Relaxed structures: amorphous Si75B25 oxynitride with 47% N

A learned potential made each cell by melting and quenching, and DFT then relaxed it at 0 K.

A cell of the glass, with its volume free (B10N28O33Si30), relaxed in r2SCAN+rVV10:
101
Lattice="10.8073 0 0 0 10.8073 0 0 0 10.8073" pbc="T T T"
O 4.954 3.509 0.009
N 10.243 6.097 0.101
Si 10.727 2.751 0.308
N 4.186 6.012 0.309
N 8.561 10.224 0.266
Si 8.534 6.102 0.354
Si 6.92 10.662 0.425
N 3.773 0.579 0.523
Si 0.14 7.625 0.556
B 2.665 10.437 0.554
Si 2.483 6.069 0.68
N 8.159 7.736 0.822
O 9.192 2.662 0.859
Si 4.223 4.451 1.122
O 7.967 4.903 1.24
N 2.496 4.509 1.362
N 1.648 7.334 1.351
Si 8.955 9.091 1.596
O 0.643 3.014 1.732
N 10.596 8.764 1.83
N 2.71 9.804 1.847
N 5.965 10.302 1.809
Si 8.488 3.559 2.017
Si 4.229 10.734 2.068
B 1.542 3.886 2.239
Si 1.483 8.71 2.38
O 7.102 2.806 2.455
N 4.584 4.143 2.785
O 8.289 9.672 2.929
N 9.316 4.277 3.394
Si 6.772 9.977 3.373
O 4.186 0.563 3.535
Si 6.061 3.536 3.51
N 1.552 4.216 3.643
O 3.226 6.34 3.734
B 8.215 5.218 3.798
Si 3.267 4.682 3.899
O 8.466 6.557 3.921
O 6.934 4.837 3.995
O 1.653 8.622 3.995
O 6.129 8.725 4.193
O 6.652 0.446 4.311
Si 10.76 4.387 4.433
B 3.632 7.145 4.675
O 10.021 8.519 4.661
N 5.569 2.594 4.8
Si 5.089 0.893 4.95
Si 9.421 7.087 5.09
N 10.656 5.892 5.319
Si 0.669 8.876 5.268
B 4.382 2.963 5.493
N 3.838 4.325 5.476
O 10.566 3.26 5.592
N 4.01 7.862 5.658
Si 5.345 8.828 5.666
O 0.771 10.382 5.779
O 4.998 10.374 5.937
N 3.811 1.773 6.033
B 9.55 2.681 6.298
N 9.652 1.279 6.534
O 8.659 7.347 6.496
O 0.809 7.962 6.614
O 8.433 10.002 6.599
O 8.436 3.396 6.799
Si 0.68 6.342 6.771
O 2.225 5.914 6.86
O 6.317 8.369 6.907
B 8.483 0.516 6.957
Si 3.179 4.645 7.019
Si 0.197 0.379 7.06
Si 7.882 8.589 7.188
O 2.257 3.388 7.438
Si 2.937 1.891 7.483
B 7.533 2.734 7.589
N 7.538 1.25 7.724
N 1.597 0.928 7.919
O 10.726 5.795 8.104
N 4.251 4.842 8.403
N 6.549 3.016 8.646
N 10.396 10.527 8.585
N 4.03 1.961 8.845
B 6.781 1.556 8.886
O 4.067 7.623 8.893
N 8.158 8.687 8.862
O 4.31 9.993 9.066
Si 4.967 3.432 9.159
B 4.731 8.724 9.332
Si 0.962 0.36 9.403
Si 3.709 6.124 9.432
Si 0.395 5.398 9.611
Si 9.427 9.561 9.571
Si 4.526 0.65 9.803
N 1.982 5.998 9.824
O 7.501 6.214 9.848
O 0.15 3.805 9.904
N 6.258 0.801 10.028
Si 7.309 7.827 10.079
O 10.579 8.52 10.065
O 5.858 8.564 10.169
O 1.867 10.155 10.294
O 0.428 1.351 10.56

A cell of the glass, with its volume free (B9N27O31Si29), relaxed in r2SCAN+rVV10:
96
Lattice="10.7047 0 0 0 10.7047 0 0 0 10.7047" pbc="T T T"
O 6.165 4.02 0.141
Si 6.682 5.55 0.076
O 2.894 0.507 0.208
O 0.302 0.61 0.34
O 9.685 8.071 0.344
N 8.256 5.606 0.645
Si 1.605 10.369 0.591
Si 9.362 4.285 0.708
B 5.06 3.566 0.802
Si 5.672 8.194 0.876
N 4.886 2.131 0.958
N 2.314 6.615 0.991
O 4.04 4.42 1.111
N 10.565 5.554 1.109
O 0.992 2.883 1.169
N 5.833 6.53 1.167
Si 9.353 6.754 1.327
B 1.213 5.73 1.508
O 8.876 3.175 1.822
Si 3.285 5.521 2
O 1.782 9.58 1.968
Si 4.995 1.75 2.632
N 1.794 4.924 2.572
N 5.716 8.568 2.577
Si 1.294 3.306 2.728
O 3.735 0.683 2.921
Si 5.657 6.814 2.866
N 9.03 7.262 2.999
O 4.16 6.237 3.148
O 7.995 9.731 3.345
N 6.157 0.738 3.427
Si 9.161 3.186 3.41
O 2.464 2.505 3.474
N 5.479 3.154 3.45
B 2.666 1.159 3.579
O 0.013 2.862 3.621
O 10.601 9.425 3.625
Si 1.486 9.535 3.57
Si 6.384 9.801 3.632
O 9.026 4.724 3.779
Si 9.17 8.796 3.838
Si 8.381 6.095 4.124
N 6.645 6.155 4.1
O 1.827 0.279 4.217
Si 6.538 2.186 4.315
O 2.199 8.268 4.282
O 8.171 2.355 4.353
O 6.002 9.428 5.188
O 8.96 8.758 5.49
Si 5.83 6.098 5.645
O 8.892 6.28 5.7
N 4.445 7.08 5.739
Si 2.889 7.836 5.708
N 6.172 2.241 6.12
O 6.746 7.341 6.367
Si 8.371 7.618 6.447
Si 5.196 8.592 6.357
N 3.556 9.23 6.421
B 5.071 1.547 6.512
O 1.712 7.107 6.578
N 6.186 4.824 6.715
N 3.958 0.972 6.899
O 1.973 2.709 6.868
B 6.596 3.426 6.899
B 3.229 10.428 7.06
O 9.963 3.442 7.439
Si 0.833 3.424 7.817
O 1.344 4.934 8.041
N 5.686 8.717 8.015
N 2.182 10.686 8.044
Si 2.561 1.737 8.098
N 7.369 3.593 8.146
B 6.782 4.955 8.092
Si 1.519 6.499 8.069
O 8.41 7.921 8.056
B 9.597 0.139 8.448
N 8.835 1.154 8.355
Si 8.88 2.833 8.55
N 10.487 9.797 8.689
O 0.173 7.094 8.801
Si 6.914 7.743 8.808
B 1.236 9.932 8.762
O 2.778 6.965 8.99
N 1.181 2.324 9.087
N 6.666 6.029 9.077
O 3.744 2.282 9.15
Si 5.289 9.389 9.517
O 5.192 0.26 9.67
Si 10.547 8.378 9.717
N 9.621 3.188 10.118
N 1.494 9.026 10.094
N 6.715 8.661 10.283
Si 4.189 1.327 10.377
Si 2.771 7.712 10.446
Si 0.345 2.219 10.528
N 4.222 8.574 10.659
